Relaxed structures from a DFT study of Ru substituting for Si at the (011) twin boundary in C54 TiSi2

They can include metastable forms and reference structures, such as a clean host or a free molecule. Learned potentials proposed many of the starting structures, and made any amorphous part.

A bicrystal and its third vector (RuSi127Ti64), relaxed in r2SCAN:
192
Lattice="9.5577 5.9227 0.003 -9.5577 5.9227 -0.0084 0.0144 -0.0109 23.9096" pbc="T T T"
Ti -0.639 1.71 -0.003
Ti -4.143 4.671 -0.003
Ti 0.637 4.67 0
Ti 5.415 4.671 0.008
Ti -5.418 7.633 -0.008
Ti -0.639 7.633 0.001
Ti 4.139 7.632 0
Ti 0.636 10.593 0
Si -3.001 2.646 1.148
Si 1.78 2.648 1.157
Si -6.559 5.609 1.151
Si -1.778 5.61 1.15
Si 2.999 5.607 1.155
Si 7.777 5.607 1.161
Si -3.001 8.571 1.154
Si 1.776 8.57 1.154
Si 0.605 0.646 1.992
Si -5.385 3.608 1.987
Si -0.604 3.61 1.99
Si 4.174 3.608 1.993
Si -4.176 6.571 1.993
Si 0.603 6.572 1.995
Si 5.383 6.569 1.991
Si -0.605 9.532 1.994
Ti -1.777 1.573 3.02
Ti -3.002 4.533 3.017
Ti 1.778 4.535 3.033
Ti 6.558 4.534 3.036
Ti -6.557 7.493 3.023
Ti -1.779 7.496 3.027
Ti 2.999 7.495 3.026
Ti 1.776 10.454 3.026
Si 0.591 2.502 3.977
Si -5.37 5.464 3.972
Si -0.593 5.467 3.975
Si 4.188 5.465 3.974
Si -4.192 8.428 3.981
Si 0.583 8.429 3.986
Si 5.368 8.43 3.973
Si -0.587 11.389 3.982
Si -1.786 3.514 5.006
Si 2.994 3.515 5.031
Si -7.775 6.473 5.018
Si -2.994 6.477 5.02
Si 1.784 6.48 5.024
Si 6.563 6.484 5.011
Si -1.789 9.441 5.024
Si 2.99 9.441 5.02
Ti -0.59 1.478 5.97
Ti -4.187 4.438 5.966
Ti 0.598 4.433 5.97
Ti 5.373 4.446 5.988
Ti -5.378 7.39 5.966
Ti -0.6 7.404 5.994
Ti 4.179 7.404 5.967
Ti 0.587 10.356 6
Si -2.988 2.407 6.912
Si 1.787 2.385 6.936
Si -1.786 5.329 6.902
Si -6.567 5.352 6.931
Si 2.988 5.357 6.93
Si 7.773 5.377 6.928
Si -3.009 8.312 6.905
Si 1.798 8.313 6.925
Si 0.576 0.446 7.988
Si -5.362 3.406 7.973
Si -0.575 3.41 7.965
Si 4.19 3.401 7.983
Si -4.206 6.374 7.987
Si 0.61 6.375 7.99
Si 5.359 6.411 7.952
Si -0.631 9.351 8.032
Ti -1.78 1.396 8.908
Ti -2.997 4.339 8.924
Ti 1.792 4.329 8.932
Ti 6.525 4.4 8.893
Ti -1.781 7.231 8.883
Ti -6.549 7.292 8.931
Ti 2.997 7.302 8.937
Ti 1.784 10.256 8.922
Si 0.61 2.296 9.966
Si -5.381 5.245 9.967
Si -0.581 5.228 9.971
Si 4.189 5.262 9.957
Si -4.108 8.222 9.987
Si 0.601 8.2 9.98
Si 5.393 8.219 9.967
Si -0.634 11.199 9.98
Ru -1.713 9.079 10.645
Si -1.777 3.254 10.806
Si 3.029 3.256 10.801
Si -7.781 6.208 10.792
Si -2.965 6.21 10.823
Si 1.786 6.204 10.813
Si 6.606 6.213 10.801
Si 2.995 9.181 10.809
Ti 5.476 4.172 11.949
Ti -5.405 7.139 11.944
Ti -0.614 1.241 11.969
Ti -4.134 4.181 11.958
Ti 0.655 4.179 11.974
Ti -0.62 7.069 12.018
Ti 4.156 7.158 11.958
Ti 0.623 10.124 11.96
Si -1.728 9.197 13.022
Si -1.766 3.248 13.115
Si 3.025 3.244 13.112
Si -7.758 6.215 13.103
Si -2.995 6.195 13.131
Si 1.804 6.203 13.125
Si 6.584 6.222 13.109
Si 3.012 9.17 13.116
Si -4.146 8.21 13.944
Si 0.629 2.285 13.963
Si -5.365 5.243 13.954
Si -0.575 5.222 13.986
Si 4.202 5.245 13.951
Si 0.612 8.217 13.963
Si 5.402 8.205 13.955
Si -0.58 11.179 13.965
Ti -1.755 1.365 14.988
Ti -2.979 4.318 14.99
Ti 1.809 4.32 14.987
Ti 6.592 4.318 14.972
Ti -6.533 7.282 14.979
Ti -1.749 7.287 14.975
Ti 3.026 7.288 14.985
Ti 1.804 10.247 14.993
Si 0.616 0.429 15.941
Si -5.345 3.39 15.94
Si -0.562 3.386 15.944
Si 4.221 3.39 15.932
Si 0.618 6.348 15.943
Si 5.395 6.347 15.934
Si -4.161 6.354 15.934
Si -0.567 9.314 15.936
Si -2.967 2.376 16.98
Si 1.816 2.379 16.981
Si -6.536 5.339 16.98
Si -1.76 5.342 16.977
Si 3.018 5.337 16.981
Si 7.793 5.34 16.985
Si -2.96 8.3 16.972
Si 1.813 8.299 16.985
Ti -0.569 1.454 17.935
Ti -4.155 4.417 17.932
Ti 0.624 4.416 17.94
Ti 5.403 4.415 17.94
Ti -5.346 7.381 17.923
Ti -0.569 7.38 17.934
Ti 4.208 7.378 17.935
Ti 0.622 10.341 17.934
Si -1.76 3.496 18.887
Si 3.019 3.496 18.89
Si -7.744 6.458 18.882
Si -2.964 6.46 18.888
Si 1.814 6.459 18.888
Si 6.591 6.454 18.89
Si -1.762 9.42 18.888
Si 3.019 9.419 18.89
Si 0.617 2.485 19.932
Si -5.341 5.447 19.928
Si -0.564 5.448 19.928
Si 4.217 5.445 19.931
Si -4.162 8.408 19.929
Si 0.615 8.409 19.932
Si 5.394 8.407 19.931
Si -0.563 11.368 19.93
Ti -1.751 1.551 20.879
Ti -2.974 4.513 20.88
Ti 1.804 4.512 20.884
Ti 6.584 4.511 20.891
Ti -6.53 7.474 20.875
Ti -1.752 7.475 20.884
Ti 3.028 7.473 20.884
Ti 1.805 10.436 20.884
Si 0.631 0.626 21.919
Si -5.357 3.588 21.914
Si -0.578 3.587 21.915
Si 4.202 3.587 21.917
Si -4.146 6.549 21.918
Si 0.632 6.548 21.918
Si 5.41 6.548 21.917
Si -0.578 9.51 21.918
Si -2.974 2.626 22.751
Si 1.806 2.625 22.757
Si -6.529 5.588 22.752
Si -1.752 5.589 22.752
Si 3.029 5.586 22.756
Si 7.806 5.586 22.764
Si -2.973 8.549 22.756
Si 1.805 8.549 22.755
